Relaxed structures from a DFT study of amorphous Ir20Al80; melt-quenched

They can include metastable forms, forms that only their symmetry keeps from distorting, and reference structures, such as a clean host or a free molecule. Many lattices were held, and may come from another functional. Learned potentials proposed many of the starting structures, and made any amorphous part.

A cell of the glass (112 Al and 28 Ir atoms), relaxed in PBEsol with its volume free:
140
Lattice="13.0934 0 0 0 13.0934 0 0 0 13.0934" pbc="T T T"
Al 5.084 7.42 0.007
Al 2.306 3.2 0.077
Al 4.468 4.833 0.111
Ir 7.318 0.018 0.16
Al 6.363 2.742 0.332
Al 12.552 9.349 0.277
Al 9.924 6.917 0.493
Al 0.085 1.926 0.617
Al 2.096 9.714 0.603
Ir 8.637 4.457 0.706
Al 11.117 0.228 0.816
Al 12.664 6.774 0.983
Al 4.656 0.767 1.172
Al 11.521 4.3 1.19
Al 6.284 11.062 1.198
Al 8.745 1.859 1.254
Al 2.274 6.88 1.307
Al 8.773 9.521 1.324
Al 7.038 6.069 1.614
Al 11.034 10.788 1.561
Ir 6.578 8.523 1.655
Ir 4.596 6.205 2.249
Ir 0.47 11.008 2.159
Al 8.819 12.267 2.191
Al 0.988 4.418 2.312
Al 4.1 8.895 2.25
Al 4.772 3.449 2.406
Al 2.787 12.127 2.477
Al 2.323 2.037 2.579
Al 0.297 0.362 2.791
Al 11.299 8.115 2.796
Al 6.571 0.096 2.916
Al 11.016 2.059 2.901
Al 9.802 5.472 2.888
Al 7.714 3.691 2.966
Al 1.49 8.923 3.038
Ir 0.407 6.736 3.24
Ir 11.111 12.662 3.23
Al 8.579 7.815 3.366
Ir 9.675 10.054 3.592
Al 7.06 10.253 3.56
Ir 11.931 4.239 3.665
Ir 4.316 0.948 3.771
Ir 8.644 1.323 3.771
Al 2.809 6.307 3.989
Al 5.904 7.699 3.995
Al 12.099 10.517 4.143
Al 4.698 11.498 4.258
Al 6.355 2.198 4.534
Al 5.418 5.08 4.45
Al 0.714 2.823 4.577
Al 9.725 3.428 4.823
Al 1.579 10.919 4.814
Al 11.625 6.314 4.932
Al 8.053 5.82 5.045
Al 9.387 12.316 5.021
Al 2.079 0.513 5.071
Al 3.529 3.006 5.079
Al 3.453 8.94 5.075
Al 0.576 8.057 5.45
Al 12.164 12.858 5.515
Ir 0.954 5.417 5.563
Al 10.716 8.809 5.718
Ir 5.823 9.641 5.696
Al 8.357 9.884 5.853
Al 12.043 3.791 6.183
Al 4.725 0.552 6.312
Al 8.294 1.418 6.333
Ir 12.724 10.216 6.541
Al 6.681 3.756 6.616
Al 5.911 7.046 6.639
Al 6.703 11.858 6.592
Al 2.769 6.799 6.73
Ir 4.163 4.707 6.757
Ir 0.32 1.556 6.855
Al 3.849 10.988 6.865
Al 10.377 6.352 7.233
Al 1.145 12.098 7.225
Al 1.734 3.786 7.297
Al 10.514 11.407 7.287
Al 10.964 1.047 7.546
Al 9.704 3.673 7.577
Ir 7.962 5.744 7.569
Al 1.71 9.22 7.575
Al 0.015 6.005 7.701
Al 2.613 1.1 7.803
Al 8.816 8.3 7.907
Ir 6.584 0.656 8.153
Al 11.875 8.426 8.204
Al 6.111 9.518 8.172
Al 4.735 2.522 8.341
Al 12.492 3.101 8.671
Al 5.822 5.019 8.715
Al 8.736 1.373 9.025
Al 4.262 7.668 8.976
Al 3.234 5.21 9.118
Al 12.627 10.943 9.072
Al 8.089 11.798 9.058
Al 0.074 0.488 9.214
Al 4.969 12.273 9.268
Al 3.332 10.172 9.387
Al 11.365 5.414 9.58
Al 1.292 7.423 9.641
Ir 10.593 12.66 9.643
Al 8.666 4.869 9.721
Al 6.933 7.135 9.662
Ir 0.888 4.803 9.766
Al 10.159 10.104 9.754
Al 2.319 2.725 9.975
Ir 10.369 2.904 10.021
Al 2.35 12.538 10.019
Ir 7.853 9.393 10.051
Al 6.527 1.11 10.736
Al 9.599 7.328 10.684
Al 12.074 8.493 10.839
Al 5.592 9.866 10.843
Al 5.291 3.531 10.921
Ir 4.906 6.057 10.925
Al 1.101 10.258 11.117
Al 11.903 0.834 11.409
Al 12.836 3.233 11.376
Al 3.37 8.332 11.418
Ir 1.33 1.125 11.573
Al 8.295 3.049 11.601
Al 9.282 0.585 11.705
Al 2.415 5.66 11.687
Al 12.757 5.879 11.711
Al 3.9 1.362 11.791
Al 11.348 11.364 11.754
Al 10.322 4.79 11.903
Al 7.275 5.566 11.937
Al 8.317 11.135 11.97
Al 5.376 12.174 11.981
Ir 1.058 7.865 12.211
Ir 10.077 9.287 12.309
Al 7.596 8.321 12.364
Al 2.958 12.172 12.832
Ir 10.713 2.458 12.889
Al 0.381 12.245 13.025
Ir 4.459 10.006 13.059

A cell of the glass (112 Al and 28 Ir atoms), relaxed in PBEsol with its volume free:
140
Lattice="13.143 0 0 0 13.143 0 0 0 13.143" pbc="T T T"
Al 8.432 4.269 0.001
Al 8.379 6.993 0.109
Ir 4.401 3.726 0.198
Al 1.129 7.296 0.205
Al 12.348 2.112 0.308
Al 4.102 10.424 0.333
Al 12.645 9.402 0.514
Al 6.71 10.217 0.522
Ir 10.92 11.233 0.683
Ir 3.519 7.825 0.823
Al 0.163 12.167 1.169
Ir 7.651 0.214 1.294
Ir 1.352 1.293 1.289
Al 10.841 4.134 1.265
Al 11.822 6.704 1.392
Al 5.636 1.758 1.538
Al 5.961 7.324 1.551
Al 10.303 0.396 1.715
Al 3.317 12.892 1.654
Al 6.288 4.523 1.787
Al 1.95 9.729 1.793
Ir 8.07 8.71 1.921
Al 3.364 5.503 1.989
Al 8.734 11.185 2.082
Al 8.329 2.617 2.212
Al 3.249 2.684 2.187
Al 10.599 9.133 2.235
Al 0.594 3.612 2.277
Ir 3.924 10.82 2.917
Al 5.893 12.471 2.884
Al 12.994 0.83 3.165
Al 3.909 8.201 3.241
Al 11.626 11.545 3.191
Al 7.935 6.62 3.341
Al 0.088 8.702 3.314
Al 10.852 2.726 3.418
Ir 11.931 5.01 3.353
Al 6.182 9.613 3.452
Al 8.407 0.241 3.792
Al 1.059 6.193 3.802
Al 6.241 2.916 3.93
Al 5.43 5.768 4.059
Al 2.15 12.422 4.111
Ir 1.9 1.906 4.177
Al 9.493 4.778 4.22
Al 10.927 7.172 4.182
Al 8.769 9.154 4.201
Al 4.28 1.135 4.286
Ir 10.946 0.563 4.476
Al 3.118 4.281 4.517
Ir 11.308 9.556 4.703
Ir 8.636 2.494 4.842
Al 0.315 3.698 4.911
Al 2.642 9.82 4.924
Al 4.643 11.759 5.208
Al 9.901 11.555 5.257
Al 0.171 10.974 5.419
Al 7.367 11.136 5.39
Al 0.125 0.7 5.741
Al 3.657 7.349 5.683
Al 6.672 7.787 5.752
Al 6.727 0.928 5.876
Al 7.086 4.279 5.861
Al 11.791 5.508 5.868
Al 0.724 8.021 5.954
Ir 4.811 2.862 6.055
Al 10.988 2.47 6.214
Ir 1.819 5.667 6.269
Al 9.19 6.365 6.37
Al 2.111 2.689 6.611
Al 9.336 9.04 6.673
Al 2.404 11.646 6.9
Ir 11.566 7.874 6.958
Al 4.216 5.13 7.072
Al 4.419 9.891 7.147
Al 10.773 13.101 7.218
Al 4.415 0.589 7.292
Ir 12.862 3.808 7.304
Al 11.488 10.475 7.325
Ir 6.104 11.915 7.276
Al 8.601 2.584 7.357
Ir 8.914 11.311 7.663
Ir 0.146 12.253 7.696
Al 7.028 5.765 7.944
Ir 5.206 7.6 7.875
Al 13.079 6.204 8.042
Al 10.439 4.478 8.122
Al 6.97 9.602 8.116
Al 2.556 7.384 8.179
Al 5.953 3.108 8.319
Al 13.015 1.583 8.35
Al 7.533 0.406 8.488
Al 1.979 4.52 8.609
Ir 3.512 2.466 8.725
Al 10.136 7.13 8.785
Al 12.953 8.742 8.849
Al 2.161 0.302 8.911
Ir 3.86 11.648 9.022
Al 10.474 1.739 9.225
Al 9.719 9.806 9.452
Al 1.515 10.717 9.472
Al 4.621 9.312 9.791
Al 12.241 12.611 9.849
Al 12.669 4.168 9.857
Al 4.479 6.284 9.925
Al 6.255 11.627 9.856
Al 9.411 12.423 9.959
Al 4.903 0.829 10.13
Al 8.17 2.644 10.082
Ir 6.693 4.624 10.175
Al 6.989 7.19 10.155
Al 1.709 2.532 10.499
Al 9.07 5.388 10.455
Al 1.166 6.538 10.515
Al 4.319 3.741 10.728
Ir 12.433 1.813 10.846
Ir 9.234 7.917 10.947
Ir 7.273 0.47 11.105
Al 7.385 9.639 11.128
Ir 0.448 8.964 11.241
Al 11.636 7.521 11.433
Al 11.563 10.485 11.382
Al 3.393 12.097 11.378
Al 10.624 3.37 11.601
Al 2.832 8.659 11.628
Al 1.033 0.419 12.08
Al 6.377 2.704 12.061
Al 11.171 0.009 12.178
Al 5.316 8.13 12.18
Al 6.064 5.509 12.412
Al 3.325 5.875 12.36
Al 1.366 10.928 12.393
Al 12.915 5.036 12.526
Al 8.647 11.962 12.517
Ir 10.436 5.689 12.573
Al 3.508 1.414 12.687
Al 8.882 1.653 12.718
Al 5.679 12.721 12.859
Al 1.839 3.462 13.027
Al 9.389 9.426 12.954

A cell of the glass (112 Al and 28 Ir atoms), relaxed in PBEsol with its volume free:
140
Lattice="13.1372 0 0 0 13.1372 0 0 0 13.1372" pbc="T T T"
Al 8.327 6.068 0.04
Al 2.956 11.108 0.024
Al 0.447 7.02 0.269
Al 5.65 6.447 0.436
Al 11.376 12.869 0.584
Al 4.366 4.008 0.978
Ir 1.985 4.785 0.983
Al 2.085 2.174 1.101
Al 9.234 3.382 1.207
Al 0.941 12.542 1.238
Al 4.421 0.241 1.316
Ir 5.098 10.841 1.314
Al 3.194 6.993 1.522
Al 6.755 8.826 1.486
Al 6.321 2.1 1.597
Ir 6.77 4.529 1.573
Al 12.222 10.38 1.646
Al 12.777 3.753 1.659
Al 7.379 11.544 1.683
Al 8.617 0.746 1.906
Al 1.524 9.129 1.939
Al 11.208 6.036 2.094
Al 9.864 8.654 2.084
Al 9.913 11.516 2.409
Al 11.168 1.664 2.548
Ir 12.392 8.105 2.6
Al 8.716 5.741 2.732
Al 0.843 6.107 2.834
Al 4.251 9.051 2.84
Al 2.991 11.438 2.769
Al 5.658 6.683 3.032
Ir 12.246 12.515 3.099
Al 0.732 1.305 3.236
Ir 10.648 3.98 3.425
Al 2.545 4.084 3.372
Ir 7.914 7.951 3.535
Al 8.098 3.164 3.623
Al 5.319 3.641 3.732
Al 5.727 11.242 3.737
Al 3.375 1.473 3.761
Ir 7.981 12.473 3.928
Al 6.045 0.956 3.966
Al 11.905 10.205 4.239
Al 10.362 7.916 4.444
Al 12.934 3.384 4.544
Ir 7.008 5.28 4.498
Al 8.613 10.139 4.493
Al 3.128 7.04 4.621
Al 0.65 8.092 4.623
Al 10.385 12.812 4.804
Al 11.918 5.793 4.904
Al 0.954 11.99 4.883
Al 6.06 8.899 4.981
Al 2.728 9.732 5.051
Ir 1.295 5.343 5.23
Al 3.808 12.331 5.181
Al 10.412 2.408 5.369
Al 9.357 4.869 5.475
Al 12.592 0.977 5.704
Al 8.142 1.159 5.713
Al 5.306 6.352 5.945
Al 8.002 7.202 5.877
Al 2.691 3.314 6.057
Al 6.495 12.277 6.218
Al 4.882 1.651 6.339
Al 6.67 3.943 6.479
Al 10.5 9.66 6.505
Al 0.126 10.04 6.623
Ir 8.913 11.743 6.571
Al 2.249 0.776 6.657
Ir 10.558 6.983 6.718
Al 0.165 7.104 6.985
Al 4.93 10.297 6.988
Al 0.338 4.236 7.289
Al 2.895 5.624 7.297
Ir 8.729 2.887 7.443
Al 3.462 8.194 7.429
Ir 6.237 8.265 7.455
Ir 0.325 12.602 7.479
Al 11.055 12.254 7.625
Ir 4.378 12.627 7.653
Al 11.122 3.301 7.799
Ir 4.54 3.7 7.828
Al 2.355 11.026 7.777
Al 9.046 5.403 8.018
Al 8.806 8.184 8.099
Al 8.527 0.356 8.25
Al 7.515 10.543 8.286
Al 5.53 5.998 8.486
Al 6.606 2.276 8.595
Al 11.667 5.71 8.636
Ir 1.208 8.851 8.636
Al 12.822 1.544 8.773
Al 11.659 8.333 8.855
Ir 10.056 10.296 9.005
Al 2.074 3.411 9.087
Al 4.095 1.489 9.156
Al 12.684 10.901 9.307
Al 1.062 6.237 9.471
Al 1.798 13.131 9.473
Al 9.724 2.098 9.717
Ir 7.639 6.665 9.663
Ir 3.438 5.442 9.904
Al 5.88 8.818 9.898
Al 4.359 11.287 9.864
Al 6.265 13.025 9.857
Al 7.831 4.188 10.031
Al 3.159 8.031 10.211
Al 5.194 3.673 10.33
Al 11.796 3.705 10.405
Al 8.903 12.092 10.45
Al 2.017 10.472 10.543
Al 8.924 8.682 10.597
Al 9.743 5.907 10.755
Ir 0.836 2.075 10.942
Al 5.575 6.257 11.043
Al 0.341 8.385 10.956
Ir 12.176 6.343 11.086
Al 10.863 10.557 11.491
Al 12.945 12.985 11.528
Al 2.852 3.482 11.746
Ir 9.547 3.485 11.805
Ir 4.826 12.474 12.034
Al 2.515 0.482 12.117
Al 4.903 1.8 12.09
Al 0.478 4.468 12.128
Ir 6.945 8.133 12.134
Al 2.912 6.251 12.194
Al 6.701 10.755 12.151
Al 9.534 1.164 12.362
Al 7.112 3.323 12.464
Ir 2.202 8.747 12.581
Al 0.265 10.5 12.551
Al 11.998 2.244 12.734
Al 11.033 7.924 12.74
Al 4.659 8.954 12.714
Al 6.973 0.327 12.795
Al 11.086 5.025 12.914
Ir 9.048 11.997 12.99
Al 8.927 9.483 13.054
